Relaxed structures from a DFT study of randomly placed Cl atoms on C sites in WC (P-6m2); 2.9 per 100 lattice sites, or 6% of the C sites

They can include metastable forms, forms that only their symmetry keeps from distorting, and reference structures, such as a clean host or a free molecule. Many lattices were held, and may come from another functional. Learned potentials proposed many of the starting structures, and made any amorphous part.

A periodic cell (96 C, 6 Cl and 102 W atoms), relaxed in PBEsol with the lattice free:
204
Lattice="8.7521 -0.0004 -8.5393 5.8337 10.1071 5.6924 7.2945 -7.5825 8.5401" pbc="T T T"
W 8.742 -0.018 -5.696
W 10.212 2.446 -5.637
C 11.672 -3.389 -4.297
C 7.276 -0.844 -4.284
C 10.195 -0.839 -4.296
C 8.743 1.652 -4.272
C 11.668 1.696 -4.269
C 10.236 4.211 -4.28
W 13.135 -2.608 -2.923
W 10.278 -2.489 -2.918
W 11.591 0.054 -2.918
W 7.288 2.436 -2.892
W 5.818 -0.009 -2.842
W 8.731 -0.017 -2.848
W 10.196 2.535 -2.835
W 13.13 2.525 -2.84
W 11.686 5.039 -2.83
W 13.139 7.489 -2.781
Cl 13.122 -0.808 -1.452
Cl 8.727 -3.394 -1.448
C 11.68 -3.373 -1.42
C 14.589 -3.396 -1.449
C 4.369 -0.846 -1.422
C 7.259 -0.846 -1.422
C 10.192 -0.807 -1.435
C 5.83 1.669 -1.418
C 8.73 1.667 -1.421
C 11.644 1.693 -1.42
C 14.604 1.694 -1.427
Cl 7.304 4.214 -1.416
C 10.224 4.221 -1.418
C 13.137 4.198 -1.418
C 11.672 6.718 -1.407
C 14.601 6.712 -1.41
C 13.127 9.25 -1.431
W 11.655 -5.136 -0.061
W 15.988 -2.476 -0.07
W 14.594 -5.073 -0.005
W 13.211 -2.581 0
W 10.207 -2.41 0
W 2.932 -0.009 -0.004
W 5.814 0 0.004
W 8.726 0.002 0.007
W 4.374 2.534 0.001
W 10.195 2.539 0.01
W 13.124 2.52 0
W 16.054 2.53 -0.01
W 11.683 5.043 0.006
W 14.594 5.039 -0.009
W 10.216 7.582 0.011
W 13.13 7.568 0.001
W 16.044 7.571 -0.017
W 11.668 10.089 0.006
W 7.208 -2.484 0.057
W 0.072 0.022 0.057
W 11.594 0.057 0.064
W 14.659 0.059 0.057
W 7.285 2.447 0.069
W 8.832 5.099 0.072
C 13.117 -5.907 1.436
C 16.06 -5.907 1.432
C 5.812 -3.372 1.43
C 14.605 -3.368 1.434
Cl 17.507 -3.37 1.421
C 8.735 -3.35 1.414
C 1.477 -0.853 1.43
C 4.368 -0.847 1.427
C 7.267 -0.824 1.439
C 10.179 -0.811 1.448
C 13.143 -0.83 1.42
C 16.059 -0.828 1.434
C 2.918 1.674 1.42
C 5.816 1.679 1.436
C 8.749 1.678 1.439
C 11.652 1.707 1.435
C 14.591 1.698 1.429
C 17.496 1.679 1.407
C 4.374 4.222 1.432
C 7.302 4.215 1.419
C 10.232 4.215 1.444
C 13.121 4.184 1.412
C 16.056 4.188 1.402
C 11.653 6.729 1.417
C 14.589 6.728 1.426
C 8.757 6.754 1.44
C 10.208 9.254 1.425
Cl 11.651 -3.396 1.479
W 14.589 -5.06 2.849
W 4.37 -2.529 2.829
W 7.275 -2.523 2.846
W 2.923 -0.006 2.833
W 5.824 0.005 2.841
W 17.523 -0.001 2.847
W 4.372 2.532 2.849
W 16.044 2.509 2.842
W 18.893 2.563 2.774
W 14.585 4.952 2.775
W 17.49 5.047 2.826
W 13.045 7.615 2.783
W 8.761 10.097 2.847
W 11.666 -5.154 2.92
W 8.756 -5.051 2.851
W 10.122 -2.474 2.92
W 13.191 -2.477 2.912
W 15.992 -2.477 2.912
W 8.738 0.019 2.858
W 11.665 0.01 2.859
W 14.592 0.022 2.856
W 7.293 2.535 2.857
W 10.207 2.535 2.86
W 13.12 2.517 2.853
W 5.857 5.045 2.859
W 2.994 5.085 2.911
W 8.758 5.057 2.862
W 11.678 5.052 2.852
W 7.293 7.581 2.853
W 10.2 7.579 2.852
C 10.205 -5.915 4.286
C 13.13 -5.93 4.274
C 5.839 -3.392 4.253
C 8.725 -3.364 4.279
C 11.647 -3.365 4.266
C 14.592 -3.371 4.302
C 4.375 -0.842 4.267
C 7.3 -0.833 4.259
C 10.2 -0.811 4.281
C 13.128 -0.803 4.274
C 16.063 -0.805 4.278
C 18.992 -0.849 4.284
C 5.837 1.711 4.258
C 8.753 1.699 4.271
C 11.666 1.69 4.27
C 14.584 1.677 4.276
C 17.499 1.684 4.267
Cl 20.424 1.677 4.267
C 4.402 4.2 4.285
C 7.304 4.213 4.271
C 10.218 4.218 4.273
C 13.136 4.188 4.274
C 16.027 4.171 4.259
C 18.954 4.192 4.257
C 5.838 6.718 4.273
C 8.747 6.74 4.273
C 11.652 6.748 4.272
C 7.306 9.271 4.269
W 13.054 -2.478 5.648
W 5.906 0.053 5.623
W 5.84 -5.076 5.673
W 11.672 -5.053 5.702
W 8.758 -5.047 5.685
W 7.287 -2.52 5.678
W 10.199 -2.515 5.694
W 16.134 -2.48 5.652
W 8.759 0.016 5.688
W 11.667 0.02 5.696
W 14.592 -0.001 5.702
W 17.525 0.005 5.702
W 7.303 2.539 5.691
W 10.213 2.534 5.692
W 13.125 2.516 5.695
W 16.036 2.497 5.695
W 5.852 5.039 5.699
W 8.757 5.055 5.69
W 11.674 5.053 5.691
W 7.291 7.577 5.691
W 10.194 7.577 5.691
W 18.895 2.552 5.754
W 14.587 4.961 5.754
C 7.303 -5.916 7.102
C 10.228 -5.908 7.106
C 8.753 -3.362 7.115
C 11.675 -3.354 7.103
C 7.3 -0.806 7.097
C 10.217 -0.814 7.103
C 13.118 -0.833 7.117
C 16.073 -0.838 7.12
C 8.762 1.69 7.113
C 11.67 1.69 7.116
C 14.587 1.67 7.122
C 17.491 1.668 7.129
C 7.303 4.204 7.113
C 10.216 4.213 7.108
C 13.124 4.195 7.125
C 16.052 4.169 7.131
C 8.745 6.735 7.11
W 8.764 -5.129 8.473
W 10.274 -2.48 8.475
W 8.766 0.003 8.531
W 11.676 0.021 8.53
W 14.594 -0.008 8.539
W 10.214 2.529 8.523
W 13.133 2.52 8.529
W 16.043 2.504 8.545
W 8.753 5.049 8.518
W 11.669 5.047 8.526
W 13.073 -2.486 8.603
C 10.2 4.219 9.941
C 13.143 4.218 9.943
C 10.227 -0.85 9.952
C 13.143 -0.841 9.963
C 11.675 1.686 9.964
C 14.606 1.669 9.951
W 11.686 -0.077 11.327
W 13.207 2.559 11.317

A periodic cell (96 C, 6 Cl and 102 W atoms), relaxed in PBEsol with the lattice free:
204
Lattice="-5.8351 10.1091 -2.848 -5.8358 -0.0016 11.3879 10.2134 7.5821 5.6932" pbc="T T T"
Cl -4.387 9.274 -1.425
W -2.9 5.04 0.005
W -1.457 7.579 0.008
W -1.448 12.64 -0.006
W -1.395 2.574 0.068
W -4.369 7.502 0.058
W -5.917 10.15 0.064
W -2.843 10.155 0.052
C -0.004 1.69 1.44
C -1.444 4.228 1.438
C 1.468 4.212 1.428
C -2.898 6.716 1.429
C 0.002 6.74 1.421
C -7.316 9.264 1.439
C -4.383 9.25 1.407
C -1.426 9.25 1.422
C 1.452 9.273 1.429
C -2.905 11.813 1.435
C 0.026 11.799 1.414
C 1.467 14.318 1.42
W 1.461 2.526 2.843
W 0.005 5.059 2.847
W 2.918 5.055 2.847
W -4.367 7.579 2.846
W -1.441 7.571 2.847
W 1.456 7.58 2.847
W -2.908 10.028 2.789
W -5.836 10.114 2.849
W 0.001 10.115 2.842
W 2.901 10.115 2.837
W 1.472 12.644 2.834
W 4.367 12.635 2.829
W -1.382 12.686 2.782
W 2.922 15.159 2.84
W -1.474 2.537 2.857
W -2.9 5.052 2.852
W 4.379 7.579 2.85
C -2.929 1.683 4.268
C -0.035 1.701 4.27
C -4.344 4.193 4.273
C -1.462 4.217 4.271
C 1.45 4.225 4.254
C 4.39 4.228 4.257
C -2.888 6.736 4.262
C 0.004 6.736 4.269
C 2.922 6.732 4.265
C 5.842 6.719 4.262
C -5.823 6.756 4.286
C -7.304 9.284 4.254
C -4.355 9.269 4.251
C -1.45 9.255 4.267
C 1.444 9.253 4.257
C 4.369 9.263 4.254
Cl 7.285 9.268 4.268
C -5.854 11.801 4.263
Cl -2.916 11.801 4.26
C -0.003 11.815 4.259
C 2.914 11.801 4.271
C 5.84 11.794 4.252
C -1.447 14.329 4.268
C 1.459 14.343 4.263
C 4.388 14.318 4.255
C 2.909 16.842 4.286
W 1.382 2.57 5.63
W -5.825 4.971 5.642
W -7.37 7.631 5.63
W -4.302 7.618 5.634
W 2.906 10.027 5.625
W 1.399 12.687 5.63
W 4.441 12.674 5.628
W -4.366 2.516 5.696
W -1.478 2.529 5.693
W 2.92 5.048 5.684
W -2.915 5.058 5.694
W -0.008 5.059 5.681
W 5.838 5.055 5.691
W -1.438 7.577 5.685
W 1.46 7.569 5.679
W 4.385 7.57 5.688
W -8.763 10.118 5.681
W -5.828 10.108 5.689
W 0.003 10.119 5.688
W -0.002 15.178 5.696
W 2.921 15.16 5.697
W 7.281 7.499 5.758
W -2.905 10.042 5.752
W 5.754 10.151 5.755
W -4.45 12.662 5.754
W -1.399 12.686 5.756
C -2.921 1.684 7.115
C -4.369 4.199 7.12
C -1.479 4.201 7.106
C 1.446 4.197 7.1
Cl -5.841 6.746 7.119
C 0.004 6.734 7.12
C 2.939 6.724 7.099
C 5.826 6.722 7.126
C -2.919 6.752 7.111
C 4.355 9.243 7.123
C -10.224 9.275 7.12
C -7.293 9.275 7.1
C -4.365 9.26 7.125
C -1.444 9.275 7.117
C 1.469 9.26 7.1
C 7.281 9.268 7.114
C -5.853 11.781 7.122
C -2.919 11.796 7.111
C 0.005 11.808 7.134
Cl 2.914 11.793 7.121
C 5.843 11.814 7.132
C -1.462 14.341 7.128
C 1.443 14.332 7.123
C 4.386 14.307 7.134
W -4.36 2.524 8.539
W -1.473 2.52 8.537
W -0.012 4.975 8.476
W 2.911 5.047 8.537
W -2.914 5.06 8.546
W -1.515 7.626 8.482
W 1.531 7.602 8.473
W 4.388 7.566 8.543
W -5.826 10.105 8.544
W 0.008 10.105 8.544
W 5.833 10.103 8.549
W -8.687 10.159 8.476
W -7.293 12.632 8.542
W -4.376 12.623 8.549
W -1.47 12.64 8.55
W -2.924 15.157 8.54
W -0.012 15.178 8.541
W 2.914 15.162 8.537
W -5.817 4.982 8.608
W -7.375 7.627 8.603
W -4.314 7.626 8.611
W 7.281 7.583 8.553
W 2.924 10.025 8.598
W -2.913 10.128 8.55
W 1.385 12.68 8.601
W 4.452 12.675 8.599
C -5.829 1.712 9.959
C -2.909 1.698 9.956
C -7.277 4.2 9.976
C -4.353 4.2 9.983
C -1.461 4.196 9.966
C 1.439 4.203 9.973
C -8.772 6.714 9.97
C -5.835 6.742 9.964
Cl 0 6.732 9.969
C 2.932 6.735 9.963
C 5.833 6.739 9.969
C -2.911 6.753 9.984
C 1.469 9.243 9.977
C 4.393 9.242 9.971
C -7.29 9.293 9.975
C -4.371 9.288 9.978
C -1.471 9.276 9.968
C -8.733 11.795 9.971
C -5.828 11.786 9.966
C -2.92 11.794 9.962
C -0.017 11.79 9.976
C 2.914 11.774 9.951
C -4.369 14.294 9.97
C -1.469 14.321 9.962
C 1.428 14.34 9.964
C -0.006 16.855 9.967
W -4.364 2.523 11.393
W -0.004 4.962 11.45
W -5.821 5.062 11.402
W -2.911 5.054 11.398
W -4.386 7.586 11.403
W 1.535 7.612 11.442
W 4.39 7.575 11.386
W 7.286 7.585 11.388
W -5.822 10.112 11.389
W -2.926 10.124 11.389
W -0.002 10.104 11.382
W 2.927 10.102 11.386
W -4.37 12.632 11.385
W -1.466 12.634 11.381
W 1.464 12.637 11.385
W -2.916 15.148 11.383
W -0.019 15.17 11.376
W -1.532 7.623 11.45
C -1.466 4.19 12.824
C -2.934 6.739 12.827
C -0.011 6.716 12.796
C 2.945 6.717 12.811
C -1.49 9.283 12.81
C 1.471 9.277 12.823
C 4.404 9.261 12.804
C -2.921 11.797 12.808
C -0.005 11.804 12.788
C 2.945 11.791 12.793
C -1.473 14.305 12.794
C 1.453 14.317 12.795
W 0.001 5.042 14.239
W 1.455 7.491 14.18
W 4.376 7.585 14.227
W 2.993 10.142 14.175
W -0.075 10.154 14.167
W 1.475 12.624 14.227
W -0.009 15.083 14.165
C 2.893 6.72 15.647
W 4.295 7.629 17.02

A periodic cell (96 C, 6 Cl and 102 W atoms), relaxed in PBEsol with the lattice free:
204
Lattice="-7.2934 7.5775 5.6927 -10.2137 -7.5803 -2.8465 1.4583 -7.5802 11.3885" pbc="T T T"
C -10.194 -5.848 -1.443
W -10.136 -7.532 -0.066
W -11.6 -5.002 0.046
W -7.282 -2.531 -0.011
W -4.377 -2.538 -0.017
W -8.798 -4.994 0.059
W -5.761 -5.015 0.062
C -8.75 -8.428 1.444
C -10.176 -5.9 1.435
C -7.288 -5.886 1.427
C -5.82 -3.366 1.43
C -2.936 -3.393 1.412
C -14.605 -3.343 1.416
C -11.654 -3.345 1.438
C -8.729 -3.344 1.425
C -7.302 -0.859 1.399
C -4.39 -0.879 1.394
C -1.475 -0.852 1.428
C -10.198 -0.813 1.413
W -11.657 -5.139 2.8
W -4.377 -2.553 2.847
W -1.485 -2.603 2.79
W -13.187 -2.478 2.786
W -10.128 -2.468 2.79
W -7.28 -2.534 2.848
W -14.595 -0.074 2.774
W -5.851 -0.088 2.776
W -3.027 -0.059 2.843
W -11.667 0.004 2.841
W -8.743 0.013 2.839
W -7.374 2.568 2.776
W -4.385 2.638 2.828
W -8.762 -10.113 2.864
W -7.282 -7.574 2.872
W -10.125 -7.548 2.933
W -5.834 -5.06 2.863
W -2.938 -5.069 2.854
W -8.737 -5.038 2.867
C -10.22 -10.948 4.3
C -11.685 -8.426 4.279
C -8.732 -8.428 4.292
C -5.827 -8.416 4.281
C -13.1 -5.903 4.288
C -10.196 -5.895 4.294
C -7.29 -5.892 4.281
C -4.382 -5.903 4.278
Cl -11.651 -3.359 4.281
C -8.732 -3.35 4.275
C -5.832 -3.384 4.275
C -2.926 -3.397 4.281
C -0.038 -3.386 4.282
C -14.596 -3.317 4.279
C -16.036 -0.862 4.255
C -7.288 -0.859 4.268
C -4.41 -0.88 4.284
C -13.144 -0.846 4.269
C -10.189 -0.826 4.27
Cl -1.43 -0.845 4.297
Cl -14.574 1.687 4.258
C -11.66 1.692 4.264
C -8.767 1.698 4.265
Cl -5.861 1.665 4.291
C -2.938 1.692 4.254
C -10.217 4.204 4.257
C -7.327 4.208 4.265
W -8.751 -10.099 5.704
W -5.828 -10.098 5.696
W -10.207 -7.592 5.718
W -7.287 -7.578 5.706
W -4.375 -7.584 5.699
W -8.746 -5.051 5.708
W -5.837 -5.062 5.7
W -2.94 -5.073 5.7
W -14.513 -5.002 5.654
W -4.375 -2.557 5.701
W -16.071 -2.535 5.706
W -7.285 -2.545 5.699
W -11.666 0.002 5.698
W -8.747 0.009 5.691
W -10.219 2.519 5.686
W -7.379 2.565 5.746
W -8.768 5.05 5.677
W -5.861 5.049 5.682
W -11.651 -5.133 5.775
W -1.48 -2.609 5.767
W -13.187 -2.481 5.77
W -10.128 -2.478 5.764
W -14.587 -0.072 5.764
W -5.853 -0.102 5.759
W -3.002 0.027 5.763
W -4.311 2.583 5.755
C -8.749 -13.474 7.085
C -10.208 -10.922 7.101
C -7.294 -10.923 7.1
C -11.678 -8.427 7.126
C -8.749 -8.416 7.12
C -5.833 -8.425 7.119
C -13.123 -5.896 7.139
C -10.195 -5.911 7.136
C -7.298 -5.898 7.118
C -4.388 -5.907 7.12
C -1.484 -5.906 7.133
C -14.589 -3.361 7.142
C -11.656 -3.363 7.121
C -8.735 -3.376 7.133
C -5.835 -3.387 7.121
C -2.935 -3.397 7.137
C -7.319 -0.877 7.127
C -4.376 -0.888 7.138
C -13.119 -0.833 7.147
C -10.196 -0.819 7.13
C -11.659 1.672 7.127
C -8.79 1.675 7.12
C -5.84 1.685 7.129
C -7.313 4.227 7.111
W -10.144 -12.573 8.459
W -7.346 -12.579 8.469
W -11.673 -10.106 8.534
W -8.748 -10.082 8.537
W -5.828 -10.107 8.534
W -13.138 -7.584 8.549
W -10.211 -7.583 8.546
W -7.291 -7.58 8.538
W -4.38 -7.587 8.528
W -1.466 -7.584 8.527
W -8.749 -5.06 8.548
W -5.844 -5.062 8.534
W -2.931 -5.067 8.532
W -0.006 -5.056 8.537
W -4.382 -2.551 8.547
W -7.297 -2.548 8.547
W -5.845 -0.095 8.5
W -7.374 2.552 8.492
W -11.654 -5.052 8.56
W -14.513 -5.012 8.615
W -13.116 -2.519 8.564
W -10.204 -2.526 8.555
W -1.469 -2.526 8.552
W -11.663 -0.001 8.558
W -8.75 -0.001 8.552
W -2.925 -0.014 8.566
C -2.93 -8.441 9.942
C -4.403 -5.904 9.949
C -4.356 -10.953 9.954
C -10.192 -10.933 9.96
C -7.298 -10.933 9.957
C -11.675 -8.419 9.958
C -8.749 -8.415 9.96
C -5.831 -8.428 9.957
C -13.108 -5.899 9.977
C -10.206 -5.9 9.963
C -7.299 -5.901 9.956
C -1.467 -5.896 9.956
C -11.659 -3.365 9.967
C -8.752 -3.377 9.962
C -5.846 -3.383 9.961
C -2.931 -3.361 9.954
C -14.581 -3.347 9.978
C -7.292 -0.866 9.968
C -4.391 -0.867 9.97
C -10.205 -0.841 9.967
C -8.771 1.685 9.971
Cl -5.831 1.684 9.975
W -1.464 -7.667 11.303
W -2.998 -5.017 11.308
W -11.664 -10.097 11.371
W -8.746 -10.081 11.378
W -13.133 -7.581 11.376
W -10.208 -7.575 11.373
W -7.29 -7.576 11.372
W -4.381 -7.582 11.365
W -14.582 -5.05 11.383
W -11.661 -5.053 11.38
W -8.754 -5.057 11.378
W -5.854 -5.057 11.368
W -10.205 -2.526 11.383
W -7.307 -2.541 11.382
W -4.389 -2.533 11.379
W -5.843 -0.091 11.45
W -8.753 -0.005 11.388
W -7.371 2.55 11.456
Cl -1.436 -5.889 12.747
C -14.61 -8.436 12.794
C -11.665 -8.418 12.781
C -13.123 -5.893 12.803
C -10.193 -5.903 12.793
C -7.311 -5.895 12.792
C -4.396 -5.882 12.808
C -11.657 -3.356 12.793
C -8.757 -3.376 12.8
C -5.859 -3.361 12.794
C -2.93 -3.345 12.793
C -7.309 -0.863 12.817
C -4.378 -0.864 12.821
C -10.208 -0.845 12.804
C -5.835 1.679 12.806
W -8.756 -5.055 14.223
W -11.594 -5.012 14.163
W -10.206 -2.527 14.219
W -7.31 -2.531 14.223
W -4.398 -2.528 14.223
W -5.842 -0.005 14.227
C -7.288 -0.86 15.642
W -5.839 0 17.064
